Relaxed structures from a DFT study of an O vacancy near the interface of HfO2/SiO2 on Si(001)

They can include metastable forms and reference structures, such as a clean host or a free molecule. Learned potentials proposed many of the starting structures, and made any amorphous part.

A periodic cell (H4Hf33O129Si122), relaxed in HSE06:
288
Lattice="10.8885 0 0 0 10.8885 0 1.0762 -0.3654 37.9438" pbc="T T T"
O 2.865 2.719 0.17
O 8.326 8.103 0.214
Si 4.04 3.844 0.303
Si 9.466 9.259 0.263
Si 1.606 1.721 0.435
Si 2.006 7.049 0.381
Si 4.108 9.383 0.439
Si 7.198 6.975 0.506
Si 7.508 1.781 0.571
Si 9.175 3.56 0.63
Si 0.244 8.142 1.548
Si 2.831 0.043 1.633
Si 8.485 0.006 1.716
Si 5.678 2.766 1.664
Si 3.027 5.455 1.722
Si 8.302 5.377 1.802
Si 5.636 8.189 1.761
Si 0.104 2.75 1.864
Si 4.276 1.368 2.989
Si 9.785 6.784 2.998
Si 1.529 9.52 3.008
Si 1.563 4.149 3.075
Si 4.343 6.79 3.135
Si 7.039 9.565 3.057
Si 9.784 1.279 3.197
Si 6.927 4.092 3.165
Si 5.633 0.016 4.391
Si 2.929 2.729 4.381
Si 8.351 2.694 4.44
Si 0.213 5.479 4.441
Si 2.913 8.177 4.39
Si 8.407 8.153 4.373
Si 5.644 5.452 4.54
Si 0.256 10.823 4.5
Si 1.607 1.359 5.791
Si 6.984 1.352 5.786
Si 4.251 4.067 5.808
Si 9.735 4.078 5.775
Si 1.568 6.832 5.784
Si 7.059 6.822 5.806
Si 4.287 9.529 5.766
Si 9.736 9.483 5.801
Si 8.363 -0.017 7.115
Si 0.214 2.714 7.132
Si 5.638 2.715 7.142
Si 2.909 5.458 7.136
Si 5.662 8.175 7.138
Si 2.952 0.003 7.16
Si 8.394 5.434 7.163
Si 0.207 8.144 7.166
Si 9.718 1.346 8.476
Si 4.315 1.363 8.526
Si 1.562 4.1 8.491
Si 7.001 4.067 8.499
Si 4.295 6.794 8.492
Si 9.745 6.791 8.538
Si 1.572 9.513 8.5
Si 7.028 9.531 8.503
Si 11.056 -0.038 9.827
Si 2.954 2.769 9.834
Si 5.694 0.006 9.868
Si 8.349 2.69 9.852
Si 5.648 5.429 9.859
Si 11.099 5.426 9.884
Si 2.952 8.163 9.857
Si 8.367 8.161 9.875
Si 1.562 1.363 11.07
Si 9.687 4.068 11.195
Si 1.586 6.803 11.218
Si 6.987 6.8 11.219
Si 4.357 9.515 11.199
Si 7.028 1.339 11.286
Si 4.316 4.088 11.27
Si 9.705 9.52 11.264
Si 2.968 0.067 12.394
Si 11.061 2.636 12.431
Si 8.34 5.448 12.568
Si 2.966 5.496 12.604
Si 5.682 8.159 12.635
Si 11.109 8.156 12.574
Si 8.329 -0.059 12.696
Si 5.675 2.709 12.651
Si 1.533 4.019 13.708
Si 1.671 9.589 13.738
Si 4.279 1.288 13.924
Si 9.784 1.305 13.926
Si 9.731 6.8 13.929
Si 7.013 4.104 14.013
Si 4.256 6.895 14.053
Si 7.004 9.458 14.156
Si 2.627 2.493 15.064
Si 10.933 5.16 15.059
Si 0.56 0.165 15.156
Si 8.719 2.952 15.179
Si 3.276 8.751 15.214
Si 5.092 10.375 15.23
Si 5.858 5.738 15.314
Si 8.243 7.826 15.471
O 1.567 1.371 15.598
O 9.836 4.066 15.655
O 7.062 6.745 15.752
H 0.828 5.784 16.147
O 3.07 3.299 16.403
O 8.153 2.189 16.506
O 11.198 10.223 16.55
H 5.365 -0.08 16.63
O 5.151 5.363 16.73
O 2.481 8.627 16.674
O 8.9 8.065 16.966
Si 1.28 9.341 17.525
Si 7.877 2.689 18.019
Si 2.606 3.367 17.95
O 6.495 3.527 17.967
O 10.043 5.895 17.988
O 1.087 3.97 18.057
Si 5.335 4.634 18.149
Si 9.786 7.48 18.205
O 11.215 8.236 18.222
O 9.253 3.441 18.479
O 2.677 1.887 18.571
O 3.842 4.19 18.634
Si 10.52 4.474 18.63
O 1.965 10.249 18.672
O 7.494 1.449 18.958
O 5.952 5.581 19.314
Si 2.073 0.739 19.514
O 9.018 7.695 19.651
O 0.576 1.246 19.903
O 6.716 10.016 20
O 10.748 4.714 20.197
Si 7.553 0.506 20.255
O 9.144 0.238 20.473
Si 6.454 5.181 20.806
O 2.94 0.555 20.857
O 7.887 4.495 21.025
Si 10.412 1.005 21.076
Si 9.224 7.953 21.244
Hf 6.047 8.749 21.342
O 5.368 4.135 21.442
O 6.486 6.625 21.55
O 7.065 1.176 21.634
O 3.282 5.699 21.63
O 10.406 8.911 21.566
O 4.194 8.162 21.722
Hf 9.748 4.444 21.808
O 10.068 2.393 21.921
O 2.919 3.106 22.13
O 9.353 6.553 22.121
O 1.623 7.692 22.066
O 7.921 8.542 22.124
Si 3.954 4.329 22.152
Si 3.075 7.152 22.297
O 11.055 0.249 22.358
O 5.409 10.223 22.59
Hf 3.157 1.003 22.764
O 11.373 4.795 23.061
Hf 0.747 9.162 23.086
O 2.63 9.921 23.26
Hf 7.663 6.652 23.426
Hf 6.587 0.804 23.518
O 4.912 1.912 23.574
O 1.611 1.806 23.728
O 3.926 4.556 23.808
O 8.93 4.779 23.941
O 6.527 5.058 23.883
Hf 10.475 1.539 23.962
O 8.425 1.921 24.002
O 3.425 7.187 23.961
O 5.929 7.635 24.036
Hf 1.938 3.84 24.098
Hf 4.427 9.169 24.162
O 11.466 7.719 24.545
Hf 10.62 5.859 24.711
O 10.634 10.599 24.738
O 6.185 10.152 24.921
Hf 7.523 3.573 24.963
Hf 5.011 5.943 24.981
O 3.692 0.337 25.063
O 8.765 7.211 25.072
O 11.04 3.225 25.222
O 6.571 1.682 25.523
Hf 4.525 2.201 25.69
O 2.725 3.058 25.874
O 5.614 4.019 25.941
O 3.617 8.725 25.996
Hf 2.011 7.143 26.053
O 3.599 5.889 26.448
O 6.507 6.402 26.389
O 8.51 9.883 26.542
O 11.08 6.012 26.694
Hf 6.709 -0.122 26.771
O 1.43 0.813 26.826
O 8.042 3.823 26.827
Hf 10.468 10.45 26.772
Hf 8.107 7.783 26.881
O 1.218 9.144 26.852
Hf 2.951 10.441 26.857
O 9.923 1.515 26.982
Hf 0.951 2.767 27.127
O 4.693 0.902 27.324
O 6.412 8.913 27.589
Hf 6.521 4.928 27.815
O 9.927 7.986 27.856
O 7.234 1.223 28.19
O 10.372 3.923 28.184
O 2.155 7.075 28.207
O 2.223 3.853 28.324
O 8.202 6.152 28.256
Hf 8.882 2.536 28.364
O 4.921 3.723 28.462
Hf 3.425 5.523 28.526
Hf 10.156 5.934 28.559
O 5.27 6.427 28.849
Hf 0.868 8.6 28.944
O 2.746 9.818 28.855
O 10.583 10.361 28.864
Hf 5.581 1.941 29.224
O 0.916 1.908 29.354
O 7.32 3.538 29.381
Hf 5.69 8.391 29.422
O 5.373 10.544 29.685
O 3.712 1.571 29.892
O 11.053 7.009 30.025
O 9.257 1.878 30.234
Hf 2.336 3.022 30.203
O 7.342 8.22 30.334
O 2.891 5.135 30.389
Hf 3.56 10.44 30.531
Hf 10.878 0.532 30.565
O 9.546 4.626 30.799
O 4.354 8.537 30.907
O 0.944 9.405 30.86
O 5.851 2.545 31.241
Hf 7.938 3.307 31.374
O 1.943 0.895 31.609
O 1.076 3.714 31.698
Si 7.716 8.446 31.896
Si 10.588 4.513 32.003
O 3.518 3.433 32.069
O 7.061 4.964 32.087
O 9.183 7.898 32.129
Hf 11.167 7.908 32.117
O 9.893 0.131 32.27
O 2.393 7.254 32.269
O 7.483 9.997 32.262
Si 4.833 2.64 32.518
Hf 2.52 5.224 32.465
O 7.841 1.759 32.603
O 11.246 5.862 32.584
O 6.529 7.636 32.742
O 3.195 9.889 32.721
Si 8.416 0.292 32.898
O 4.247 1.16 32.875
Si 2.735 0.526 33.004
O 4.736 6.014 32.958
Hf 4.035 8.004 32.983
O 9.813 3.626 33.144
Si 6.384 5.992 33.095
O 5.432 3.332 33.865
O 11.168 8.721 33.921
O 1.912 0.831 34.32
O 2.439 5.239 34.424
O 8.247 0.097 34.518
O 7.184 5.877 34.511
Si 9.999 3.461 34.792
O 3.402 7.657 34.833
O 11.523 2.917 35.149
O 9.25 7.475 35.247
O 8.812 2.508 35.29
O 9.613 4.924 35.349
O 3.495 2.545 35.358
Si 5.118 2.805 35.391
Si 2.437 6.484 35.449
Si 10.742 8.148 35.361
O 6.21 1.587 35.523
Si 1.963 1.973 35.479
Si 8.468 6.08 35.496
Si 7.819 1.251 35.563
O 11.817 7.002 35.727
O 5.441 3.796 36.646
O 10.793 9.22 36.611
O 1.885 1.251 36.925
O 2.859 5.914 36.91
O 7.829 6.031 36.986
O 8.152 0.777 37.062
H 10.735 3.62 37.248
H 5.833 9.59 37.174
O 4.102 7.887 37.909

A periodic cell (H8Hf66O259Si244, charge +2), relaxed in HSE06:
577
Lattice="10.8885 10.8885 0 -10.8885 10.8885 0 1.0762 -0.3654 37.9438" pbc="T T T"
O -8.029 13.609 0.125
O 2.857 13.605 0.133
O -2.563 8.101 0.191
O -2.559 18.992 0.202
Si -1.425 9.258 0.272
Si -6.854 14.734 0.286
Si 4.035 14.726 0.292
Si -1.423 20.15 0.291
Si 1.6 1.728 0.416
Si 2.006 7.05 0.38
Si -6.782 9.384 0.429
Si 4.106 9.38 0.428
Si 1.604 12.605 0.424
Si 2.009 17.94 0.389
Si -3.685 6.97 0.502
Si -3.684 17.863 0.511
Si -1.712 3.567 0.617
Si -3.386 12.674 0.592
Si 7.509 12.676 0.578
Si -1.714 14.45 0.626
Si 0.245 8.143 1.552
Si -8.06 10.939 1.619
Si 2.833 10.933 1.626
Si 0.248 19.03 1.561
Si 3.027 5.454 1.715
Si -5.253 8.19 1.749
Si -2.407 10.894 1.721
Si 8.479 10.9 1.725
Si -5.22 13.665 1.664
Si 5.673 13.657 1.661
Si 3.03 16.34 1.719
Si -2.578 5.38 1.8
Si 5.634 8.191 1.753
Si -2.577 16.268 1.804
Si 0.104 2.759 1.85
Si 0.106 13.642 1.853
Si -1.102 6.787 2.996
Si -9.357 9.533 3.001
Si 1.528 9.529 3.001
Si -6.621 12.263 2.979
Si 4.272 12.26 2.981
Si -1.101 17.675 3.001
Si 1.56 4.154 3.065
Si -6.544 6.794 3.125
Si 4.341 6.794 3.125
Si -3.856 9.564 3.051
Si 7.031 9.567 3.054
Si 1.561 15.04 3.067
Si -1.101 1.29 3.19
Si -3.964 4.101 3.155
Si -1.102 12.174 3.191
Si -3.965 14.992 3.159
Si -2.539 2.705 4.432
Si 0.213 5.484 4.437
Si -7.974 8.186 4.381
Si -2.483 8.158 4.37
Si 2.912 8.184 4.383
Si -5.26 10.912 4.382
Si 5.629 10.912 4.387
Si -7.962 13.624 4.375
Si -2.539 13.591 4.431
Si 2.929 13.622 4.376
Si 0.215 16.37 4.439
Si -2.483 19.048 4.37
Si -5.244 5.46 4.533
Si -10.631 10.833 4.494
Si 0.257 10.831 4.495
Si -5.247 16.351 4.535
Si -1.157 4.087 5.767
Si 4.25 4.077 5.798
Si -3.831 6.829 5.799
Si 1.567 6.84 5.775
Si -6.603 9.538 5.756
Si -1.153 9.492 5.791
Si 4.284 9.538 5.757
Si -3.907 12.248 5.773
Si -9.283 12.257 5.784
Si 1.606 12.255 5.784
Si 6.982 12.25 5.775
Si -1.156 14.974 5.767
Si 4.252 14.965 5.798
Si -3.832 17.719 5.8
Si 1.569 17.73 5.773
Si -1.152 20.382 5.79
Si 0.212 2.724 7.125
Si 2.909 5.468 7.128
Si -5.228 8.187 7.13
Si 5.661 8.188 7.131
Si -2.526 10.882 7.105
Si 8.364 10.884 7.105
Si -5.252 13.614 7.131
Si 0.213 13.612 7.125
Si 5.637 13.614 7.134
Si 2.911 16.358 7.127
Si -2.496 5.444 7.158
Si 0.206 8.154 7.159
Si -7.937 10.902 7.153
Si 2.951 10.902 7.155
Si -2.496 16.333 7.157
Si 0.208 19.043 7.157
Si -1.173 1.359 8.466
Si -3.891 4.079 8.489
Si 1.559 4.112 8.48
Si -6.595 6.807 8.482
Si -1.145 6.803 8.529
Si 4.293 6.806 8.48
Si -9.319 9.526 8.49
Si -3.862 9.543 8.491
Si 1.57 9.525 8.49
Si 7.028 9.546 8.491
Si -1.173 12.246 8.464
Si -6.575 12.263 8.514
Si 4.313 12.263 8.517
Si -3.89 14.967 8.487
Si 1.561 15.001 8.479
Si -1.144 17.692 8.526
Si 2.951 2.78 9.825
Si 5.647 5.443 9.848
Si -7.938 8.18 9.849
Si 2.951 8.176 9.848
Si 0.167 10.865 9.817
Si 11.056 10.866 9.819
Si -2.541 13.593 9.842
Si 8.347 13.593 9.844
Si 2.951 13.67 9.828
Si -5.243 5.443 9.851
Si 0.21 5.438 9.876
Si -2.524 8.176 9.867
Si 8.368 8.178 9.864
Si -5.194 10.909 9.858
Si 5.695 10.908 9.86
Si 0.213 16.328 9.873
Si 1.559 1.378 11.062
Si 1.558 12.264 11.06
Si -1.205 4.083 11.183
Si -3.904 6.816 11.205
Si 1.584 6.817 11.207
Si 6.989 6.817 11.199
Si -6.535 9.535 11.186
Si 4.357 9.527 11.185
Si -1.2 14.97 11.179
Si 1.584 17.708 11.207
Si 4.314 4.102 11.255
Si -1.185 9.537 11.252
Si 9.705 9.537 11.255
Si -3.861 12.244 11.274
Si 7.027 12.244 11.277
Si 4.313 14.991 11.26
Si 0.169 2.653 12.42
Si -7.921 10.976 12.39
Si 2.968 10.969 12.381
Si 0.169 13.537 12.421
Si -2.543 16.358 12.546
Si -2.553 5.464 12.557
Si 2.964 5.51 12.591
Si -5.209 8.181 12.617
Si 0.216 8.17 12.563
Si 5.686 8.174 12.619
Si -5.213 13.617 12.639
Si 5.676 13.616 12.645
Si 2.962 16.403 12.594
Si 0.22 19.062 12.568
Si -2.557 10.849 12.686
Si 8.331 10.848 12.688
Si 1.524 4.043 13.693
Si -9.221 9.608 13.731
Si 1.669 9.599 13.721
Si 1.527 14.927 13.69
Si -1.164 6.817 13.916
Si -6.611 12.209 13.916
Si -1.106 12.208 13.923
Si 4.279 12.194 13.908
Si 9.783 12.214 13.918
Si -1.16 17.704 13.918
Si -6.639 6.925 14.033
Si 4.26 6.907 14.031
Si -3.867 15.016 13.985
Si 7.01 15.014 14.007
Si -3.887 9.48 14.133
Si 7.002 9.477 14.138
Si 2.621 13.398 15.039
Si 0.04 16.061 15.048
Si 0.563 0.192 15.147
Si 2.616 2.523 15.052
Si 0.038 5.18 15.051
Si 0.569 11.068 15.143
Si -2.168 2.975 15.172
Si -7.603 8.785 15.199
Si 3.282 8.758 15.184
Si -5.789 10.408 15.213
Si 5.091 10.393 15.213
Si -2.173 13.866 15.167
Si -5.035 5.773 15.293
Si 5.872 5.756 15.289
Si -2.656 7.848 15.447
Si 8.237 7.845 15.453
O 1.566 1.397 15.604
O 1.565 12.28 15.592
O -1.052 4.085 15.668
O -1.052 14.968 15.67
O -3.83 6.766 15.768
O 7.063 6.762 15.77
H 0.82 5.802 16.142
H 0.827 16.686 16.134
O 3.037 3.347 16.394
O 3.055 14.21 16.383
O 0.334 10.241 16.546
O -2.781 13.127 16.498
O 8.156 13.107 16.512
O 2.491 8.608 16.649
H -5.511 10.829 16.617
H 5.364 10.818 16.617
O 0.317 21.143 16.551
O 5.166 5.338 16.7
O 5.114 16.288 16.701
O 2.513 19.565 16.681
O -1.985 8.117 16.939
O -1.984 18.995 16.952
Si 1.306 9.339 17.494
Si 1.295 20.261 17.509
Si 2.578 3.411 17.935
Si 2.577 14.275 17.918
O 6.469 14.46 17.938
O -0.878 5.94 17.99
Si -3.041 13.589 18.016
Si 7.851 13.627 18.004
O 1.056 14.874 18.045
O -0.87 16.81 17.966
O 1.057 4.004 18.083
Si 5.306 4.652 18.135
O -4.433 14.409 18.055
Si 5.292 15.55 18.109
Si -1.104 7.534 18.174
O 0.341 8.256 18.213
Si -1.083 18.402 18.165
O 0.357 19.133 18.2
O -1.673 3.49 18.508
O -1.672 14.351 18.494
O 3.807 4.24 18.628
Si -0.401 4.522 18.625
O 2.024 10.23 18.645
O -8.215 12.817 18.556
O 2.639 12.799 18.551
O 3.806 15.1 18.614
Si -0.4 15.385 18.594
O -8.943 10.277 18.692
O -3.373 12.322 18.947
O 7.45 12.407 18.97
O -4.999 5.605 19.291
O 5.906 5.633 19.292
Si 2.062 11.621 19.461
Si -8.831 11.677 19.49
O -1.868 7.797 19.621
O -1.809 18.638 19.642
O 0.527 12.046 19.82
O 0.566 1.321 19.879
O -4.308 10.046 19.995
O 6.697 10.069 20
O -0.19 4.78 20.203
Si -3.38 11.374 20.235
Si 7.541 11.446 20.241
O -0.182 15.638 20.17
O 9.137 11.153 20.421
O -1.798 11.025 20.473
Si -4.557 5.219 20.796
O 2.919 11.486 20.826
Si -4.494 16.12 20.776
O -7.973 11.504 20.852
Si -0.518 1.09 21.015
Si -0.51 11.819 21.003
O -3.054 15.449 21.028
O -3.112 4.581 21.087
Si -1.753 8.022 21.217
Si -1.589 18.91 21.216
Hf -5.021 8.781 21.306
Hf 6.07 8.801 21.34
O -5.573 15.093 21.447
O 5.241 15.074 21.439
O -4.61 6.678 21.526
O 6.467 6.678 21.524
O -3.831 12.068 21.62
O 7.102 12.097 21.648
O -0.385 19.832 21.595
O 3.26 5.785 21.67
O -0.585 8.924 21.715
Hf -1.2 15.229 21.728
O 3.179 16.661 21.713
Hf -1.211 4.525 21.789
O 4.213 8.238 21.834
O -0.878 13.224 21.809
O -0.894 2.466 21.863
O -6.934 8.241 21.884
O -3.125 8.571 22.009
O -1.638 6.6 22.058
O 1.603 7.749 22.127
O 7.968 8.563 22.072
O -1.43 17.494 22.113
O 2.888 3.176 22.159
Si 3.914 4.403 22.182
O 2.864 14.029 22.182
Si 3.861 15.279 22.206
O 0.105 0.352 22.321
Si 3.063 7.231 22.345
O 0.198 11.146 22.302
Si 2.912 18.046 22.484
O -5.558 10.273 22.588
O 5.446 10.277 22.601
O 1.331 18.312 22.57
Hf 3.168 11.925 22.714
Hf -7.731 11.975 22.738
O 0.487 15.588 22.929
O 0.363 4.805 23.148
Hf 0.731 9.237 23.131
Hf 0.674 20.316 23.205
Hf -3.346 6.676 23.329
O -8.325 9.99 23.264
O 2.65 9.973 23.284
Hf -3.236 17.522 23.353
Hf -4.306 11.735 23.508
Hf 6.598 11.767 23.532
O -5.981 12.844 23.57
O 4.9 12.835 23.58
O 1.589 1.86 23.686
O 1.618 12.678 23.701
O 3.88 4.624 23.839
O -4.453 5.053 23.84
O -4.336 15.918 23.83
Hf -0.472 1.667 23.9
Hf -0.42 12.412 23.903
O 3.813 15.508 23.863
O -1.89 15.783 23.864
O -2.059 4.91 23.959
O 3.404 7.252 24.025
O 5.96 7.639 24.035
O -5.052 7.652 24.044
O -2.448 12.882 23.955
O 8.395 12.944 24.005
Hf -0.163 17.231 23.992
O 3.341 18.129 24.123
Hf 1.862 3.871 24.162
Hf -6.47 9.231 24.174
Hf 4.473 9.234 24.155
Hf 1.833 14.676 24.159
Hf -0.471 6.057 24.727
O 0.594 7.842 24.66
O -0.22 10.632 24.737
O 10.6 10.716 24.701
O -2.175 7.472 24.783
O 0.548 18.996 24.789
O -4.664 10.176 24.895
O 6.279 10.178 24.914
O -1.996 18.143 24.906
Hf 5.07 5.948 24.969
Hf -3.282 14.519 24.962
Hf 7.481 14.553 25.023
Hf 5.011 16.832 25.017
O -7.165 11.223 25.074
O 3.756 11.211 25.105
O 0.15 13.91 25.232
O 0.134 3.103 25.259
O 1.194 16.509 25.268
O 1.389 5.508 25.437
O -4.269 12.598 25.498
O 6.581 12.596 25.542
Hf -6.315 13.118 25.685
Hf 4.54 13.09 25.702
O 2.743 3.028 25.867
O 2.712 13.931 25.893
O -5.239 14.929 25.915
O 5.569 14.921 25.948
Hf 2.178 7.33 26.01
O 3.741 8.778 26.049
O -7.213 8.794 26.074
Hf 2.103 18.245 26.063
O -4.213 6.31 26.336
O 6.691 6.341 26.305
O 3.781 6.029 26.485
O -2.253 9.813 26.518
O 3.647 16.871 26.484
O -1.093 6.032 26.603
O 8.641 9.773 26.575
Hf -4.032 10.691 26.742
O 1.476 0.803 26.839
Hf -2.58 7.618 26.783
Hf 8.231 7.67 26.813
Hf -0.332 10.465 26.798
Hf 10.561 10.498 26.762
Hf 6.828 10.71 26.779
O -2.898 3.799 26.915
O 1.306 9.149 26.873
Hf -7.839 10.516 26.943
Hf 3.044 10.474 26.938
O 1.496 11.689 26.881
O -2.828 14.724 26.857
O 1.285 20.065 26.945
O -0.937 1.492 27.072
O -0.928 12.393 27.072
Hf 0.952 2.746 27.155
Hf 0.956 13.616 27.163
O -6.163 11.823 27.33
O 4.735 11.806 27.356
O -4.366 8.878 27.559
O 6.536 8.855 27.573
O -0.783 18.369 27.713
Hf -4.387 15.812 27.832
Hf -4.358 4.957 27.913
O -0.898 7.969 28.015
O 1.968 6.921 28.056
O -0.514 14.972 28.149
O 2.017 17.849 28.112
O -0.476 3.952 28.199
O -3.606 12.1 28.165
O 7.284 12.078 28.193
O 2.257 3.791 28.315
O 2.251 14.688 28.318
Hf -1.998 2.552 28.4
Hf -2.009 13.44 28.378
O -5.966 14.585 28.425
O -2.843 17.099 28.428
Hf 3.392 5.479 28.492
O -2.853 6.221 28.541
O 4.923 14.621 28.497
Hf 3.411 16.366 28.509
Hf -0.919 5.894 28.75
O -5.666 6.446 28.828
O 5.241 6.413 28.825
O 10.537 10.205 28.843
O -8.108 9.748 28.903
O 2.79 9.736 28.9
O -0.245 10.363 28.865
Hf 0.845 8.536 28.985
Hf -0.989 16.725 29.013
Hf 0.895 19.418 28.976
Hf -5.296 12.794 29.193
Hf 5.607 12.813 29.217
O 0.921 1.846 29.328
Hf 5.772 8.345 29.412
Hf -5.117 8.386 29.389
O 0.875 12.831 29.354
O -3.562 14.447 29.384
O 7.315 14.395 29.421
O -5.473 10.541 29.643
O 5.431 10.508 29.646
O -7.162 12.43 29.871
O 3.729 12.43 29.878
O 0.198 6.955 30.099
O 0.148 17.92 30.144
Hf 2.335 2.979 30.208
Hf 2.344 13.888 30.217
O -1.628 12.836 30.264
O 9.284 12.767 30.26
O 2.904 5.112 30.363
O -3.515 8.247 30.376
O 7.403 8.185 30.366
O 2.86 16.014 30.372
Hf 3.645 10.405 30.539
Hf -7.263 10.413 30.555
Hf 0.007 11.399 30.591
Hf 10.88 11.356 30.555
O -1.343 4.672 30.747
O -1.325 15.597 30.83
O -6.449 8.54 30.908
O 4.442 8.512 30.908
O 0.874 9.385 30.887
O 0.945 20.28 30.869
O -5.035 13.422 31.22
O 5.866 13.394 31.245
Hf -2.977 14.147 31.413
Hf 7.939 14.156 31.422
O 1.931 0.88 31.586
O 1.931 11.769 31.584
O 1.057 3.709 31.656
O 1.07 14.602 31.702
Si -3.177 8.424 31.945
Si 7.74 8.414 31.938
O 3.506 3.403 32.049
Si -0.307 4.521 31.97
O 3.53 14.305 32.046
O -3.825 4.937 32.092
Si -0.281 15.412 32.059
O -3.807 15.838 32.087
O 2.408 7.233 32.249
O -1.717 7.858 32.181
Hf 0.271 7.889 32.159
O -1.68 18.758 32.18
Hf 0.313 18.816 32.194
O -3.426 9.966 32.332
O 7.491 9.964 32.286
O -1.029 11.022 32.255
O 9.896 10.984 32.253
O 2.422 18.136 32.257
Hf 2.519 5.208 32.462
Si -6.063 13.501 32.5
Si 4.833 13.496 32.511
Hf 2.559 16.109 32.483
O 0.36 5.835 32.608
O -3.091 12.612 32.622
O 7.837 12.599 32.613
O 0.377 16.752 32.64
O -7.705 9.861 32.7
O 3.189 9.858 32.678
O -4.383 7.604 32.757
O 6.542 7.607 32.762
O -6.645 12.006 32.809
O 4.236 12.01 32.827
Si 8.428 11.142 32.918
Si -2.488 11.156 32.935
O 4.727 16.863 32.941
O 4.749 5.985 32.953
Hf -6.814 7.992 32.985
Hf 4.051 7.973 32.986
Si -8.167 11.39 32.985
Si 2.722 11.381 32.983
O -1.123 3.617 33.073
Si -4.511 5.955 33.107
Si 6.397 5.964 33.111
O -1.109 14.502 33.129
O -5.46 14.19 33.839
O 0.277 8.735 33.936
O 5.431 14.188 33.852
O 0.289 19.657 33.965
O 1.908 0.811 34.299
O 1.905 11.689 34.296
O 2.452 5.232 34.41
O 2.453 16.119 34.428
O -3.713 5.856 34.516
O 8.274 10.957 34.534
O -3.684 16.737 34.515
O -2.619 10.981 34.55
Si -0.907 3.448 34.744
O 3.404 7.643 34.819
Si -0.898 14.333 34.798
O 3.429 18.526 34.818
O 0.621 2.904 35.075
O 0.628 13.775 35.111
O -1.641 7.467 35.239
O 8.795 13.389 35.237
O -1.622 18.359 35.249
O 3.485 2.534 35.309
O -1.275 4.916 35.288
O -2.101 13.403 35.282
O 3.491 13.402 35.319
O -1.252 15.809 35.329
Si 2.436 6.473 35.448
Si -0.15 8.146 35.374
Si -5.78 13.68 35.38
Si 5.115 13.664 35.387
Si -0.139 19.048 35.396
Si 1.951 1.968 35.452
Si -2.417 6.069 35.492
O 6.208 12.444 35.5
O -4.69 12.458 35.507
Si 1.959 12.833 35.463
Si -2.401 16.962 35.505
Si 2.452 17.368 35.457
Si -3.08 12.137 35.584
Si 7.821 12.125 35.561
O 0.924 6.986 35.699
O 0.946 17.896 35.708
O -0.087 9.215 36.615
O -5.454 14.681 36.619
O 5.44 14.665 36.625
O -0.082 20.113 36.637
O 1.869 1.265 36.9
O 2.854 5.91 36.905
O 1.881 12.121 36.907
O 2.864 16.8 36.913
O -3.038 6.004 36.981
O -3.04 16.905 36.987
O -2.75 11.675 37.078
O 8.161 11.68 37.059
H -0.172 3.617 37.221
H -5.062 9.587 37.157
H 5.827 9.588 37.159
H -0.172 14.501 37.232
O -6.791 7.89 37.896
O 4.099 7.885 37.889
